Relaxed structures: R-3m RbLaS2(10-14) on P42/mnm TiO2(100)

2 cells of RbLaS2(10-14) on 6 of TiO2(100), with [1-210] along [001]; the film is strained by +3.3% and +1.0% in the plane and −0.7% along its normal. The learned potential PET-MAD placed the film on the substrate, for up to three pairs of terminations. DFT then relaxed up to 6 Å on each side of the interface, with the rest of the substrate held and the rest of the film rigid, and the same atoms of each slab alone.

The interface (12 La, 96 O, 12 Rb, 24 S and 48 Ti atoms), relaxed in r2SCAN+rVV10:
192
Lattice="8.8722 0 0 0 9.175 0 0 0 50.4" pbc="T T F"
O 2.956 1.715 7.278
O 5.913 1.715 7.278
O 8.87 1.715 7.278
O 2.956 6.302 7.278
O 5.913 6.302 7.278
O 8.87 6.302 7.278
Ti 1.475 2.211 8.253
Ti 4.433 2.211 8.253
Ti 7.39 2.211 8.253
Ti 1.475 6.798 8.253
Ti 4.433 6.798 8.253
Ti 7.39 6.798 8.253
O 0.003 3.413 9.035
O 2.96 3.413 9.035
O 5.918 3.413 9.035
O 0.003 8 9.035
O 2.96 8 9.035
O 5.918 8 9.035
O 1.48 1.005 9.621
O 4.437 1.005 9.621
O 7.394 1.005 9.621
O 1.48 5.592 9.621
O 4.437 5.592 9.621
O 7.394 5.592 9.621
Ti 2.948 4.555 10.495
Ti 5.905 4.555 10.495
Ti 8.863 4.555 10.495
Ti 2.948 9.142 10.495
Ti 5.905 9.142 10.495
Ti 8.863 9.142 10.495
O 1.478 3.74 11.389
O 4.436 3.74 11.389
O 7.393 3.74 11.389
O 1.478 8.327 11.389
O 4.436 8.327 11.389
O 7.393 8.327 11.389
O 0.001 1.45 11.903
O 2.958 1.45 11.903
O 5.915 1.45 11.903
O 0.001 6.037 11.903
O 2.958 6.037 11.903
O 5.915 6.037 11.903
Ti 1.479 2.294 12.808
Ti 4.436 2.294 12.808
Ti 7.394 2.294 12.808
Ti 1.479 6.881 12.808
Ti 4.436 6.881 12.808
Ti 7.394 6.881 12.808
O 0 3.192 13.706
O 2.957 3.192 13.706
O 5.915 3.192 13.706
O 0 7.779 13.706
O 2.957 7.779 13.706
O 5.915 7.779 13.706
O 1.479 0.898 14.204
O 4.436 0.898 14.204
O 7.394 0.898 14.204
O 1.479 5.485 14.204
O 4.436 5.485 14.204
O 7.394 5.485 14.204
Ti 0 0 15.102
Ti 2.957 0 15.102
Ti 5.915 0 15.102
Ti 0 4.588 15.102
Ti 2.957 4.588 15.102
Ti 5.915 4.588 15.102
O 1.479 3.689 16
O 4.436 3.689 16
O 7.394 3.689 16
O 1.479 8.277 16
O 4.436 8.277 16
O 7.394 8.277 16
O 0 1.396 16.497
O 2.957 1.396 16.497
O 5.915 1.396 16.497
O 0 5.983 16.497
O 2.957 5.983 16.497
O 5.915 5.983 16.497
Ti 1.479 2.294 17.395
Ti 4.436 2.294 17.395
Ti 7.394 2.294 17.395
Ti 1.479 6.881 17.395
Ti 4.436 6.881 17.395
Ti 7.394 6.881 17.395
O 0 3.192 18.293
O 2.957 3.192 18.293
O 5.915 3.192 18.293
O 0 7.779 18.293
O 2.957 7.779 18.293
O 5.915 7.779 18.293
O 1.479 0.898 18.791
O 4.436 0.898 18.791
O 7.394 0.898 18.791
O 1.479 5.485 18.791
O 4.436 5.485 18.791
O 7.394 5.485 18.791
Ti 0 0 19.689
Ti 2.957 0 19.689
Ti 5.915 0 19.689
Ti 0 4.588 19.689
Ti 2.957 4.588 19.689
Ti 5.915 4.588 19.689
O 1.484 3.726 20.565
O 4.434 3.72 20.571
O 7.389 3.717 20.557
O 1.475 8.304 20.597
O 4.432 8.274 20.565
O 7.402 8.29 20.588
O 0.008 1.426 21.113
O 2.952 1.414 21.1
O 5.91 1.388 21.109
O 2.933 5.998 21.143
O 5.934 5.98 21.137
O 0.005 6.005 21.163
Ti 4.431 2.236 21.866
Ti 7.488 2.359 22.024
Ti 4.431 6.828 21.967
Ti 7.405 6.836 22.022
Ti 1.421 2.356 22.086
Ti 1.473 6.842 22.068
O 0.001 3.308 22.809
O 2.953 3.324 22.824
O 5.912 3.301 22.773
O 5.905 7.904 22.786
O 2.979 7.909 22.859
O 8.866 7.915 22.935
O 4.414 1.14 23.448
O 4.434 5.69 23.45
O 1.473 1.088 23.506
O 7.441 1.111 23.481
O 7.38 5.744 23.547
O 1.476 5.763 23.565
Ti 5.908 0.004 24.055
Ti 5.903 4.47 24.141
Ti 2.961 4.49 24.231
Ti 3.011 9.135 24.189
Ti 8.859 9.121 24.303
Ti 8.818 4.856 24.758
O 4.452 3.835 25.107
O 7.335 3.823 25.12
O 1.488 3.9 25.168
O 4.52 8.566 25.154
O 7.279 8.575 25.201
O 1.547 8.582 25.263
S 8.619 5.995 26.787
S 4.05 6.071 27.407
La 6.131 8.008 27.384
Rb 6.159 3.267 27.551
La 1.918 7.935 27.601
Rb 1.946 3.249 27.706
S 8.514 0.665 27.807
S 4.019 0.736 27.866
S 6.279 7.927 30.324
S 1.806 7.916 30.47
La 8.468 0.698 30.641
Rb 4.066 5.313 30.648
Rb 8.467 5.268 30.597
La 4.06 0.694 30.706
S 1.832 2.641 30.895
S 6.257 2.652 30.866
S 4.046 0.805 33.566
S 8.482 0.805 33.566
La 1.826 2.748 33.761
La 6.262 2.748 33.761
Rb 1.825 7.338 33.763
Rb 6.261 7.338 33.763
S 4.041 4.695 33.958
S 8.477 4.695 33.958
S 1.828 2.858 36.66
S 6.264 2.858 36.66
Rb 4.043 0.215 36.858
Rb 8.479 0.215 36.858
La 4.044 4.801 36.856
La 8.48 4.801 36.856
S 1.823 6.748 37.053
S 6.259 6.748 37.053
S 4.041 4.889 39.768
S 8.477 4.889 39.768
Rb 1.823 2.277 39.928
Rb 6.259 2.277 39.928
La 1.823 6.807 39.96
La 6.259 6.807 39.96
S 4.036 8.796 40.07
S 8.472 8.796 40.07
S 1.824 7.021 42.807
S 6.26 7.021 42.807
La 4.037 9.017 42.834
La 8.473 9.017 42.834
S 1.819 1.614 43.136
S 6.255 1.614 43.136
Rb 4.041 4.323 43.115
Rb 8.477 4.323 43.115

The strained slab of R-3m RbLaS2(10-14) alone (12 La, 12 Rb and 24 S atoms), relaxed in r2SCAN+rVV10:
48
Lattice="8.8722 0 0 0 9.175 0 0 0 28.8" pbc="T T F"
Rb 1.825 3.22 6.558
Rb 6.253 3.22 6.559
S 4.037 5.931 6.569
S 8.472 5.931 6.569
S 4.036 0.526 6.876
S 8.473 0.526 6.876
La 1.817 7.721 6.854
La 6.254 7.721 6.854
S 1.817 7.939 9.627
S 6.254 7.939 9.626
La 4.037 0.739 9.743
La 8.473 0.739 9.743
Rb 4.037 5.273 9.787
Rb 8.472 5.272 9.787
S 1.818 2.653 9.936
S 6.254 2.653 9.936
S 4.037 0.795 12.657
S 8.473 0.795 12.657
La 1.817 2.738 12.853
La 6.253 2.738 12.853
Rb 1.817 7.328 12.854
Rb 6.253 7.328 12.854
S 4.032 4.685 13.05
S 8.468 4.685 13.05
S 1.819 2.848 15.752
S 6.255 2.848 15.752
Rb 4.035 0.206 15.949
Rb 8.471 0.206 15.949
La 4.035 4.791 15.948
La 8.471 4.791 15.948
S 1.814 6.738 16.144
S 6.25 6.738 16.144
S 4.032 4.879 18.859
S 8.469 4.879 18.859
Rb 1.814 2.267 19.019
Rb 6.25 2.267 19.019
La 1.814 6.797 19.052
La 6.25 6.797 19.052
S 4.027 8.786 19.161
S 8.464 8.786 19.161
S 1.815 7.011 21.899
S 6.251 7.011 21.899
La 4.029 9.007 21.926
La 8.465 9.007 21.926
S 1.81 1.604 22.228
S 6.246 1.604 22.228
Rb 4.033 4.314 22.206
Rb 8.469 4.314 22.206
